Relaxed structures: amorphous Co77Fe12B11

A learned potential made each cell by melting and quenching, and DFT then relaxed it at 0 K.

A cell of the glass, with its volume free (11 B, 77 Co and 12 Fe atoms), relaxed in r2SCAN:
100
Lattice="10.1674 0 0 0 10.1674 0 0 0 10.1674" pbc="T T T"
Co 4.991 3.651 0.186
Co 6.61 5.328 0.198
Co 5.181 9.046 0.199
Fe 8.316 6.953 0.305
Co 0.245 5.53 0.548
Co 2.821 8.374 0.457
Co 7.053 0.444 0.726
Fe 9.445 0.966 0.676
Fe 4.691 6.567 0.726
B 7.005 8.556 0.847
Co 7.299 2.93 0.892
Co 3.628 0.35 1.23
B 1.172 7.387 1.159
Co 1.773 3.833 1.317
B 3.79 4.557 1.482
Co 1.435 1.601 1.589
Co 2.534 6.065 1.634
Co 1.028 9.459 1.823
Co 9.664 3.171 1.989
Co 8.129 5.029 2.039
Co 3.557 2.467 2.13
Fe 8.645 9.168 2.114
Co 5.723 1.873 2.181
Co 5.648 4.411 2.339
Co 6.731 7.07 2.261
Co 9.663 7.063 2.368
Co 4.289 8.566 2.497
Fe 7.984 1.488 2.777
Co 6.357 9.618 2.807
Co 0.758 5.05 3.001
Co 2.104 7.843 3.042
B 4.462 0.607 3.111
Co 10.138 0.958 3.247
Co 4.519 6.256 3.267
Co 3.176 4.322 3.429
Co 2.375 0.48 3.662
Co 1.355 2.788 3.712
Co 6.935 3.269 4.006
Co 0.235 9.006 3.982
Co 8.95 4.786 4.132
Co 6.743 5.624 4.333
Co 4.333 2.4 4.407
B 5.046 4.413 4.358
Co 8.14 7.731 4.364
B 3.698 7.807 4.412
Co 6.218 1.078 4.496
Co 5.738 7.824 4.501
Co 2.483 6.102 4.576
Fe 0.344 6.752 4.589
Co 8.427 10.136 4.666
Co 9.248 2.519 4.751
Co 4.255 9.744 4.769
Co 2.159 8.505 5.506
Co 0.75 4.321 5.554
Co 2.363 2.264 5.739
Fe 0.746 0.421 5.855
Co 6.499 9.439 5.906
Fe 3.416 4.392 5.964
Co 5.685 3.708 6.175
Co 8.037 4.085 6.241
Fe 8.871 6.203 6.16
Co 4.016 6.693 6.248
Co 10.008 8.351 6.235
B 2.921 0.026 6.376
Co 7.305 1.883 6.408
Co 4.658 1.17 6.546
Co 6.336 6.519 6.466
Co 1.475 6.366 6.799
Co 8.579 0.13 7.008
Co 9.967 2.394 7.022
Co 4.442 8.815 6.962
Co 7.834 8.072 7.306
Co 2.129 1.403 7.825
Co 1.935 3.838 7.77
Co 10.008 4.756 7.85
B 3.115 5.625 7.82
B 5.916 1.837 7.9
Co 1.739 8.884 7.901
Co 4.197 3.042 7.971
B 8.542 3.416 8.085
B 9.716 8.969 8.077
Co 7.692 5.665 8.241
Co 6.267 9.999 8.203
Co 5.129 5.404 8.279
Fe 9.758 6.965 8.397
Co 0.024 0.617 8.577
Co 6.592 3.542 8.57
Co 3.855 7.431 8.697
Co 3.767 10.133 8.768
Co 7.936 1.61 8.9
Co 6.308 7.491 9.03
Co 1.733 6.643 9.291
Co 8.205 9.228 9.415
Fe 0.466 2.884 9.573
Co 3.078 4.805 9.672
Co 5.328 1.468 9.802
Co 1.747 0.258 9.933
Fe 2.948 2.343 9.881
Co 8.707 4.239 9.912
Co 0.186 8.521 10.059

A cell of the glass, with its volume free (11 B, 77 Co and 12 Fe atoms), relaxed in r2SCAN:
100
Lattice="10.1431 0 0 0 10.1431 0 0 0 10.1431" pbc="T T T"
Co 7.583 0.99 0.168
Co 7.482 3.636 0.228
Co 3.399 5.781 0.201
Co 7.546 6.159 0.322
B 9.364 2.67 0.368
Fe 8.72 8.812 0.435
Co 9.826 4.875 0.495
Co 6.277 8.483 0.542
Co 3.72 8.123 0.614
Co 5.037 0.242 0.66
Co 1.768 1.152 0.931
B 1.619 4.998 0.945
Co 5.119 4.272 1.028
Co 0.927 9.045 1.186
Co 3.9 2.134 1.486
Co 9.891 7.02 1.629
Co 0.98 3.103 1.676
Co 5.221 6.618 1.688
Co 9.314 1.169 1.977
Co 6.424 2.123 1.992
Co 2.169 6.726 2.005
Co 3.041 9.815 2.127
Co 8.809 3.431 2.183
B 8.75 5.476 2.169
Co 7.273 9.96 2.22
Co 3.054 4.39 2.443
Co 6.855 4.824 2.511
Fe 7.519 7.295 2.468
Fe 5.28 8.915 2.74
Co 0.581 5.057 2.896
Co 9.299 8.917 2.941
B 4.96 5.151 3.045
B 4.359 0.911 3.084
Co 2.506 1.94 3.309
Co 0.83 0.435 3.368
Co 1.36 8.37 3.443
Co 3.591 7.544 3.535
Fe 4.866 3.049 3.606
Co 7.596 2.658 4
Co 0.026 2.711 4.111
Co 5.92 0.539 4.237
Co 8.494 0.567 4.175
Co 8.664 4.831 4.186
Co 5.775 6.779 4.156
Fe 9.655 7.085 4.488
Co 7.42 8.562 4.48
Co 3.3 9.721 4.507
Co 1.78 6.268 4.629
Co 3.907 5.385 4.662
Co 2.211 3.699 4.819
Co 6.262 4.5 4.893
B 0.43 4.71 4.912
B 5.268 8.732 4.906
Co 3.856 1.745 5.305
B 1.872 8.274 5.329
Co 1.539 1.325 5.529
Co 7.536 6.297 5.604
Co 0.05 9.37 5.584
Co 6.229 2.194 5.817
Co 3.757 7.563 5.917
Co 9.258 1.534 6.125
Co 4.458 3.773 6.205
Co 7.299 10.072 6.216
Co 8.199 3.748 6.284
Co 4.774 10.008 6.467
Fe 9.708 5.633 6.612
Fe 0.443 3.403 6.727
Fe 2.55 5.26 6.688
Co 6.083 7.976 6.692
Co 5.209 5.83 6.778
Fe 8.705 7.965 6.792
Co 1.122 7.267 6.977
Co 2.419 9.285 6.998
B 3.042 0.982 7.105
B 7.532 1.742 7.178
Co 2.57 2.947 7.504
Co 4.742 2.012 7.65
Fe 0.933 0.986 7.796
Co 6.591 3.541 7.924
Co 7.329 5.968 7.882
Co 8.716 10.127 8.054
Fe 3.24 7.062 8.289
Fe 6.303 0.474 8.431
Co 8.762 2.262 8.549
Co 0.393 8.838 8.512
Co 4.326 4.463 8.556
Co 8.946 4.498 8.569
Co 4.623 9.019 8.637
Co 1.322 5.117 8.668
Co 7.305 8.306 8.67
Co 9.4 6.799 8.939
Co 5.41 6.73 9.244
Co 3.31 1.364 9.269
Co 0.851 2.863 9.293
B 6.184 4.861 9.409
Co 2.354 9.499 9.488
Co 5.509 2.401 9.834
Co 10.012 0.687 9.92
Co 1.373 7.128 9.913
Co 2.843 3.523 10.142

A cell of the glass, with its volume free (11 B, 77 Co and 12 Fe atoms), relaxed in r2SCAN:
100
Lattice="10.1546 0 0 0 10.1546 0 0 0 10.1546" pbc="T T T"
Co 8.509 4.258 0.025
B 7.119 9.819 0.125
Co 8.988 9.007 0.422
Co 1.142 5.081 0.465
Co 3.668 9.444 0.487
Co 6.313 3.342 0.809
Co 2.286 1.099 0.921
Co 5.581 1.022 1.084
Fe 2.645 6.989 1.077
Co 8.14 6.604 1.188
Co 0.337 7.313 1.211
Fe 10.078 0.877 1.332
Co 3.846 4.865 1.299
Co 5.775 8.838 1.256
B 7.472 4.714 1.82
Co 5.7 6.526 1.802
Co 7.788 0.39 1.916
Co 8.592 2.761 1.925
Co 1.271 3.069 1.894
Fe 3.947 2.571 2.032
Fe 9.626 4.998 2.18
B 3.895 8.238 2.218
Co 1.901 9.157 2.229
Co 4.018 0.184 2.733
Co 7.555 8.277 2.726
Co 5.708 4.306 2.839
B 9.284 7.067 2.9
Co 9.723 9.25 2.905
B 6.096 10.046 2.9
Co 1.843 5.016 3.012
Fe 6.459 1.972 3.248
Co 1.307 1.029 3.283
Co 3.753 6.401 3.332
B 3.791 4.324 3.434
Co 1.099 7.283 3.395
Fe 7.448 6.074 3.495
Fe 5.373 8.202 3.66
Co 9.014 1.33 3.905
Co 0.02 3.307 3.9
Co 2.36 2.939 4.116
Co 7.826 3.796 4.156
Co 3.081 8.572 4.3
Co 7.505 9.881 4.413
Co 9.877 5.565 4.479
Co 4.66 2.733 4.638
Co 5.22 0.333 4.8
Co 9.092 7.81 4.824
Co 0.932 9.337 4.841
Co 5.671 5.285 4.949
Co 2.887 0.688 5.034
Co 1.898 6.431 5.278
Co 3.369 4.777 5.407
Co 6.692 7.757 5.438
Co 0.541 1.726 5.586
Co 4.364 7.143 5.654
Co 6.867 2.145 5.783
Co 7.984 5.822 5.768
Co 1.098 4.203 5.888
B 6.91 4.167 6.228
Fe 9.142 9.745 6.17
Co 9.019 3.653 6.335
Co 2.762 2.515 6.42
Co 2.03 8.115 6.648
Co 4.032 9.454 6.637
Co 6.63 9.929 6.656
Co 4.909 3.838 6.831
Co 0.069 6.491 6.807
Co 4.875 1.498 7.016
Co 1.475 0.227 7.111
Co 8.694 1.577 7.328
Co 8.086 7.681 7.29
Co 6.059 5.857 7.417
Co 5.569 8.043 7.641
Co 3.644 6.429 7.667
Co 0.863 2.559 7.824
Co 2.459 4.535 7.841
B 6.745 1.283 8.027
Co 8.223 5.309 7.989
Co 0.164 8.621 8.063
B 3.568 2.925 8.193
Co 6.933 3.325 8.171
Co 0.248 4.736 8.436
B 9 3.189 8.485
Co 8.082 9.709 8.491
Co 3.07 8.669 8.607
Fe 2.977 0.942 8.74
Co 1.586 6.813 8.91
Co 0.042 0.648 9.041
Co 5.489 9.966 9.027
Co 4.668 4.499 9.112
Fe 5.111 2.169 9.332
Fe 9.335 6.809 9.338
Co 6.974 7.767 9.568
B 2.963 5.449 9.659
Co 7.868 1.632 9.818
Fe 4.633 7.079 9.791
Co 6.559 5.493 9.908
Co 2.656 3.199 9.987
Co 0.171 2.827 10.083
Co 1.287 9.099 10.101

A cell of the glass, with its volume free (11 B, 77 Co and 12 Fe atoms), relaxed in r2SCAN:
100
Lattice="10.1581 0 0 0 10.1581 0 0 0 10.1581" pbc="T T T"
Co 6.349 2.787 0.031
Co 3.699 8.245 0.038
Co 3.816 5.984 0.312
Co 7.872 6.4 0.324
Co 9.709 7.844 0.293
Fe 9.501 0.312 0.492
B 6.082 0.667 0.46
Co 1.756 4.718 0.593
Co 1.616 9.232 0.569
Co 2.296 2.139 0.739
Co 10.123 2.673 0.678
Co 5.854 4.931 0.824
Co 7.581 9.167 0.991
Fe 5.911 7.365 1.193
Co 4.668 1.819 1.396
Fe 8.165 4.03 1.423
Co 7.58 1.549 1.639
Fe 1.88 7.071 1.628
B 0.038 4.391 1.669
Co 3.616 4.1 1.915
Co 3.381 10.078 1.949
Co 9.725 6.274 1.99
B 8.199 7.619 2.085
Co 1.015 0.808 2.253
Co 5.755 9.952 2.3
Co 10.132 8.678 2.415
Co 4.059 7.728 2.484
Co 5.982 3.358 2.619
B 2.895 2.045 2.676
Co 1.311 3.313 2.699
B 1.299 5.301 2.72
Co 7.432 5.793 2.774
Co 8.338 9.963 3.146
Co 6.451 7.907 3.344
Fe 9.272 2.094 3.366
Fe 5.205 5.521 3.433
Co 2.09 8.734 3.591
B 2.61 0.508 3.718
Co 9.524 4.693 3.675
Co 2.938 6.228 3.85
Co 6.686 1.456 3.906
Co 4.36 1.571 3.954
Co 0.731 6.903 4.076
Co 4.41 9.32 4.108
Co 3.496 3.77 4.183
Co 8.705 7.765 4.155
Co 7.57 3.81 4.252
Co 0.564 0.149 4.389
Co 1.815 2.123 4.638
Co 1.38 4.672 4.811
Co 6.7 9.493 4.996
Co 7.203 6.13 5.203
Co 5.08 7.175 5.181
Co 5.554 3.452 5.342
Co 8.873 0.12 5.534
Co 9.856 3.069 5.601
Co 2.893 0.197 5.739
Fe 2.954 7.981 5.71
B 3.536 2.326 5.798
Co 9.526 6.047 5.81
Co 7.673 1.932 5.902
Co 0.568 8.481 5.893
Co 3.723 5.325 5.956
B 4.915 9.246 5.994
Co 5.183 1.202 6.275
Fe 8.305 8.175 6.424
Co 8.004 4.238 6.548
Co 2.046 3.522 6.644
Co 0.808 1.19 6.674
Fe 1.599 6.294 6.748
Co 5.825 5.295 7.069
Co 6.069 7.859 7.166
Co 6.807 10.099 7.32
Co 4.358 3.395 7.454
Co 0.024 4.653 7.635
Co 2.963 1.503 7.731
Co 6.628 2.74 7.738
Co 7.999 6.252 7.794
Co 1.901 9.116 7.841
Co 4.213 9.463 7.777
Co 9.374 9.965 7.825
Co 3.831 7.07 7.886
Co 10.02 7.44 7.995
Fe 9.211 2.381 8.126
Co 2.774 5.007 8.429
Co 5.161 1.306 8.815
Co 1.393 3.134 8.854
B 5.643 4.278 8.924
Co 7.902 8.408 8.922
Co 1.049 0.895 9.129
Co 7.774 4.357 9.072
Fe 5.873 6.478 9.097
B 0.378 9.05 9.155
Co 7.572 0.796 9.29
Co 1.729 7 9.366
Co 5.737 9.118 9.54
Co 3.346 0.402 9.782
Fe 3.927 3.352 9.782
Co 9.906 5.408 9.793
B 8.333 2.482 10.046
